Relaxed surfaces of ThZrSb2Ir2 (Pmn21)

Miller indices refer to the conventional cell with roughly a = 4.6 Å, b = 9.3 Å, c = 6.5 Å. A slab's termination, or an adsorbate's site, needn't be the most stable one. Unless it was free, the lattice is the bulk crystal's, which may come from another functional.

A (010) slab (8 Ir, 8 Sb, 4 Th and 4 Zr atoms), relaxed in r2SCAN+rVV10:
24
Lattice="4.5719 0 0 0 6.5401 0 0 0 31.8888" pbc="T T F"
Th 2.286 3.246 7.823
Sb 2.286 6.537 7.916
Ir 0 4.873 8.233
Zr 0 0.014 10.181
Ir 2.286 1.673 10.212
Sb 0 3.201 10.267
Zr 2.286 3.306 12.416
Ir 0 4.887 12.389
Sb 2.286 6.529 12.374
Ir 2.286 1.765 14.603
Sb 0 3.296 14.633
Th 0 0.016 14.791
Th 2.286 3.286 17.098
Sb 2.286 0.026 17.256
Ir 0 5.035 17.286
Zr 0 0.036 19.472
Ir 2.286 1.617 19.5
Sb 0 3.259 19.515
Sb 2.286 6.471 21.622
Zr 2.286 3.284 21.708
Ir 0 4.943 21.677
Ir 2.286 1.603 23.656
Sb 0 3.267 23.973
Th 0 6.516 24.066

A (122) slab (20 Ir, 20 Sb, 10 Th and 10 Zr atoms), relaxed in r2SCAN+rVV10 with the first 12 atoms held:
60
Lattice="11.242 0 0 -3.8047 10.7032 0 0 0 25.0901" pbc="T T F"
Ir -0.971 5.637 12.428
Sb 1.837 5.643 12.426
Sb -1.894 8.233 12.426
Th 3.762 0.34 12.491
Zr -0.001 3.074 12.522
Ir 2.791 3.11 12.513
Sb 5.599 3.109 12.508
Zr 7.479 5.648 12.464
Ir 6.593 8.168 12.479
Th 3.719 8.38 12.498
Sb 9.391 0.477 12.582
Ir 6.636 0.464 12.664
Sb 9.334 0.184 7.524
Sb -1.93 8.245 7.698
Th 3.744 0.337 7.785
Th -0.05 3.035 7.838
Sb 5.614 3.229 7.786
Sb 1.875 5.76 7.825
Zr 3.698 8.249 8.032
Ir 6.577 0.066 8.074
Zr 7.446 5.677 8.092
Ir 6.392 8.16 8.117
Ir 2.797 3.034 8.189
Ir -1.054 5.647 8.187
Th 7.442 1.591 10.089
Sb 1.733 9.497 10.129
Ir -0.942 9.66 10.094
Th 7.364 9.661 10.081
Sb 1.85 1.699 10.249
Zr 3.703 4.322 10.205
Ir 6.538 4.409 10.241
Zr -0.071 6.947 10.154
Sb 5.513 6.864 10.233
Ir 2.758 6.966 10.171
Ir 10.386 1.828 10.295
Sb 9.305 4.325 10.28
Sb 1.826 1.716 14.73
Sb 9.274 4.295 14.69
Zr 7.472 1.728 14.834
Ir 10.324 1.831 14.764
Zr 3.715 4.349 14.801
Ir 6.558 4.362 14.766
Sb 5.61 6.868 14.776
Sb 1.864 9.708 14.848
Th -0.025 6.989 14.894
Ir 2.905 7.031 14.9
Th 7.417 9.671 14.893
Ir -0.901 9.824 14.896
Ir 6.548 0.386 16.842
Ir 2.767 2.978 16.773
Zr 3.767 0.427 16.93
Zr 0.016 3.046 16.897
Ir -0.936 5.521 16.864
Ir 6.605 8.185 16.924
Sb 5.552 3.007 17.109
Sb 9.363 0.646 17.194
Th 7.52 5.603 17.228
Th 3.769 8.394 17.216
Sb 1.96 5.574 17.281
Sb -1.767 8.501 17.358

A (100) slab (12 Ir, 12 Sb, 6 Th and 6 Zr atoms), relaxed in r2SCAN+rVV10:
36
Lattice="6.5401 0 0 0 9.2877 0 0 0 27.0498" pbc="T T F"
Th 3.282 1.201 7.72
Sb -0.001 1.281 7.71
Sb 6.404 5.696 7.66
Zr 3.241 5.769 7.999
Ir 1.803 8.031 8.009
Ir 1.659 3.56 8.114
Ir 4.873 1.252 10.044
Th 0.088 8.101 9.997
Zr 6.529 3.523 10.074
Ir 4.814 5.731 10.133
Sb 3.392 8.079 10.124
Sb 3.292 3.508 10.162
Sb 6.538 1.306 12.34
Th 3.255 1.146 12.431
Ir 1.596 3.559 12.385
Sb 6.503 5.718 12.374
Zr 3.252 5.753 12.394
Ir 1.759 7.936 12.371
Th 6.525 8.141 14.619
Ir 5.029 1.352 14.679
Zr 6.522 3.535 14.656
Sb 3.233 3.569 14.676
Ir 4.866 5.729 14.665
Sb 3.268 7.982 14.71
Sb 0.122 1.209 16.926
Ir 1.544 3.557 16.917
Sb 0.022 5.78 16.888
Zr 3.259 5.765 16.976
Ir 1.603 8.036 17.006
Th 3.358 1.187 17.053
Ir 4.929 5.727 18.935
Ir 5.073 1.257 19.041
Zr 6.511 3.519 19.051
Sb 3.269 8.007 19.34
Th 0.012 8.086 19.33
Sb 3.134 3.592 19.39

A (001) slab (8 Ir, 8 Sb, 4 Th and 4 Zr atoms), relaxed in r2SCAN+rVV10 with the first 10 atoms held:
24
Lattice="4.5719 0 0 0 9.2877 0 0 0 28.5571" pbc="T T F"
Sb 0 1.317 12.619
Zr 2.286 3.542 12.604
Sb 0 5.723 12.567
Th 2.286 8.134 12.606
Ir 0 3.569 14.207
Ir 0 7.94 14.35
Sb 2.286 3.565 15.837
Th 0 1.153 15.876
Zr 0 5.746 15.874
Sb 2.286 7.97 15.889
Ir 0 7.979 8.203
Th 0 1.197 9.236
Sb 2.286 3.591 9.325
Sb 2.286 7.976 9.335
Zr 0 5.708 9.464
Ir 2.286 1.303 11.034
Ir 2.286 5.752 11.009
Ir 2.286 5.753 17.422
Ir 2.286 1.045 17.586
Zr 2.286 3.44 18.98
Sb 0 5.8 19.034
Th 2.286 8.062 19.231
Sb 0 1.097 19.274
Ir 0 3.499 20.218

A (010) slab (12 Ir, 12 Sb, 6 Th and 6 Zr atoms), relaxed in r2SCAN+rVV10 with the first 12 atoms held:
36
Lattice="4.5719 0 0 0 6.5401 0 0 0 41.1765" pbc="T T F"
Th 2.286 3.271 17.098
Sb 2.286 0.014 17.262
Ir 0 5.015 17.292
Ir 2.286 1.602 19.513
Sb 0 3.231 19.509
Zr 0 6.539 19.486
Zr 2.286 3.269 21.69
Ir 0 4.872 21.663
Sb 2.286 6.502 21.667
Ir 2.286 1.745 23.885
Sb 0 3.284 23.915
Th 0 0.001 24.079
Th 2.286 3.248 7.826
Sb 2.286 6.536 7.915
Ir 0 4.868 8.234
Zr 0 0.007 10.184
Ir 2.286 1.666 10.214
Sb 0 3.195 10.267
Zr 2.286 3.296 12.418
Ir 0 4.879 12.392
Sb 2.286 6.519 12.374
Ir 2.286 1.753 14.602
Sb 0 3.287 14.634
Th 0 0.006 14.794
Th 2.286 3.276 26.382
Sb 2.286 0.017 26.542
Ir 0 5.023 26.575
Zr 0 0.026 28.759
Ir 2.286 1.609 28.785
Sb 0 3.249 28.802
Sb 2.286 6.465 30.91
Zr 2.286 3.277 30.993
Ir 0 4.936 30.963
Ir 2.286 1.598 32.943
Sb 0 3.265 33.261
Th 0 6.519 33.35
